Relaxed structures: Fm-3m Ir(100) on P4/nmm LaOCl(001)

9 cells of Ir(100) on 4 of LaOCl(001), with [01-1] along [100]; the film is strained by +0.8% and +0.8% in the plane and −0.5% along its normal. The learned potential PET-MAD placed the film on the substrate, for up to three pairs of terminations. DFT then relaxed up to 6 Å on each side of the interface, with the rest of the substrate held and the rest of the film rigid, and the same atoms of each slab alone.

The interface (Cl24Ir63La24O24), relaxed in r2SCAN+rVV10:
135
Lattice="8.1982 0 0 0 8.1982 0 0 0 46.08" pbc="T T F"
Cl 2.048 0.003 6.859
Cl 6.147 0.003 6.859
Cl 2.048 4.102 6.859
Cl 6.147 4.102 6.859
La 0.003 2.049 8.273
La 4.102 2.049 8.273
La 0.003 6.148 8.273
La 4.102 6.148 8.273
O 0.005 0.001 9.487
O 4.105 0.001 9.487
O 2.054 2.05 9.484
O 6.153 2.05 9.484
O 0.005 4.1 9.487
O 4.105 4.1 9.487
O 2.054 6.149 9.484
O 6.153 6.149 9.484
La 2.052 0.002 10.695
La 6.151 0.002 10.695
La 2.052 4.101 10.695
La 6.151 4.101 10.695
Cl 0 2.05 12.047
Cl 4.099 2.05 12.047
Cl 0 6.149 12.047
Cl 4.099 6.149 12.047
Cl 2.05 0 13.85
Cl 6.149 0 13.85
Cl 2.05 4.099 13.85
Cl 6.149 4.099 13.85
La 0 2.05 15.181
La 4.099 2.05 15.181
La 0 6.149 15.181
La 4.099 6.149 15.181
O 0 0 16.393
O 4.099 0 16.393
O 2.05 2.05 16.393
O 6.149 2.05 16.393
O 0 4.099 16.393
O 4.099 4.099 16.393
O 2.05 6.149 16.393
O 6.149 6.149 16.393
La 2.05 0 17.606
La 6.149 0 17.606
La 2.05 4.099 17.606
La 6.149 4.099 17.606
Cl 0 2.05 18.937
Cl 4.099 2.05 18.937
Cl 0 6.149 18.937
Cl 4.099 6.149 18.937
Cl 2.05 0 20.739
Cl 6.149 0 20.739
Cl 2.05 4.099 20.739
Cl 6.149 4.099 20.739
La 4.121 2.051 22.074
La 8.176 2.051 22.074
La 4.114 6.15 22.075
La 8.182 6.15 22.074
O 2.049 2.051 23.201
O 2.049 6.15 23.215
O 6.148 2.051 23.335
O 4.12 4.117 23.297
O 8.176 4.117 23.296
O 4.12 8.183 23.297
O 8.176 8.183 23.297
O 6.148 6.15 23.39
La 2.049 0.009 24.461
La 2.049 4.094 24.462
La 6.148 4.107 24.578
La 6.148 8.193 24.578
Cl 0.088 2.052 25.6
Cl 4.01 2.052 25.601
Cl 0.292 6.151 25.816
Cl 3.804 6.151 25.816
Ir 0.684 2.056 27.909
Ir 3.41 2.056 27.908
Ir 0.673 4.725 27.894
Ir 3.421 4.725 27.894
Ir 0.673 7.585 27.895
Ir 3.421 7.585 27.894
Ir 6.147 2.056 27.992
Ir 6.146 4.752 27.954
Ir 6.146 7.558 27.954
Ir 2.047 0.661 29.727
Ir 2.047 3.452 29.727
Ir 2.047 6.155 29.743
Ir 4.786 6.155 29.749
Ir 7.506 6.155 29.749
Ir 4.777 0.676 29.78
Ir 7.515 0.676 29.78
Ir 4.777 3.435 29.78
Ir 7.515 3.436 29.78
Ir 0.691 2.056 31.662
Ir 3.402 2.056 31.662
Ir 6.146 2.056 31.67
Ir 0.691 4.788 31.674
Ir 3.403 4.788 31.674
Ir 6.146 4.788 31.687
Ir 0.691 7.521 31.674
Ir 3.403 7.522 31.674
Ir 6.146 7.522 31.687
Ir 2.047 0.69 33.595
Ir 4.779 0.69 33.595
Ir 7.512 0.69 33.595
Ir 2.047 3.422 33.595
Ir 4.779 3.422 33.595
Ir 7.512 3.422 33.595
Ir 2.047 6.155 33.595
Ir 4.779 6.155 33.595
Ir 7.512 6.155 33.595
Ir 0.681 2.055 35.515
Ir 3.414 2.055 35.515
Ir 6.147 2.055 35.515
Ir 0.681 4.788 35.515
Ir 3.414 4.788 35.515
Ir 6.147 4.788 35.515
Ir 0.681 7.52 35.515
Ir 3.414 7.52 35.515
Ir 6.147 7.52 35.515
Ir 2.049 0.686 37.433
Ir 4.782 0.686 37.433
Ir 7.515 0.686 37.433
Ir 2.049 3.419 37.433
Ir 4.782 3.419 37.433
Ir 7.515 3.419 37.433
Ir 2.049 6.152 37.433
Ir 4.782 6.152 37.433
Ir 7.515 6.152 37.433
Ir 0.685 2.05 39.24
Ir 3.418 2.05 39.24
Ir 6.151 2.05 39.24
Ir 0.685 4.783 39.24
Ir 3.418 4.783 39.24
Ir 6.151 4.783 39.24
Ir 0.685 7.516 39.24
Ir 3.418 7.516 39.24
Ir 6.151 7.516 39.24

The strained slab of Fm-3m Ir(100) alone (Ir63), relaxed in r2SCAN+rVV10:
63
Lattice="8.1982 0 0 0 8.1982 0 0 0 25.6" pbc="T T F"
Ir 0.676 2.062 7.139
Ir 3.408 2.062 7.139
Ir 6.141 2.062 7.139
Ir 0.676 4.795 7.139
Ir 3.408 4.795 7.139
Ir 6.141 4.795 7.139
Ir 0.676 7.527 7.139
Ir 3.408 7.527 7.139
Ir 6.141 7.527 7.139
Ir 2.042 0.696 8.96
Ir 4.775 0.696 8.96
Ir 7.507 0.696 8.96
Ir 2.042 3.428 8.96
Ir 4.775 3.429 8.96
Ir 7.507 3.428 8.96
Ir 2.042 6.161 8.96
Ir 4.775 6.161 8.96
Ir 7.507 6.161 8.96
Ir 0.676 2.062 10.875
Ir 3.408 2.062 10.875
Ir 6.141 2.062 10.875
Ir 0.675 4.795 10.875
Ir 3.408 4.795 10.875
Ir 6.141 4.795 10.875
Ir 0.675 7.528 10.875
Ir 3.408 7.527 10.875
Ir 6.141 7.527 10.875
Ir 2.041 0.696 12.799
Ir 4.774 0.696 12.799
Ir 7.507 0.696 12.799
Ir 2.041 3.429 12.799
Ir 4.774 3.429 12.799
Ir 7.507 3.429 12.799
Ir 2.041 6.162 12.799
Ir 4.774 6.162 12.799
Ir 7.507 6.162 12.799
Ir 0.676 2.062 14.72
Ir 3.409 2.062 14.72
Ir 6.141 2.062 14.72
Ir 0.676 4.794 14.72
Ir 3.409 4.794 14.72
Ir 6.141 4.794 14.72
Ir 0.676 7.527 14.72
Ir 3.409 7.527 14.72
Ir 6.141 7.527 14.72
Ir 2.044 0.693 16.638
Ir 4.777 0.693 16.638
Ir 7.509 0.693 16.638
Ir 2.044 3.426 16.638
Ir 4.777 3.426 16.638
Ir 7.509 3.426 16.638
Ir 2.044 6.159 16.638
Ir 4.777 6.159 16.638
Ir 7.509 6.159 16.638
Ir 0.68 2.057 18.444
Ir 3.413 2.057 18.444
Ir 6.145 2.057 18.444
Ir 0.68 4.79 18.444
Ir 3.413 4.79 18.444
Ir 6.145 4.79 18.444
Ir 0.68 7.523 18.444
Ir 3.413 7.523 18.444
Ir 6.145 7.523 18.444
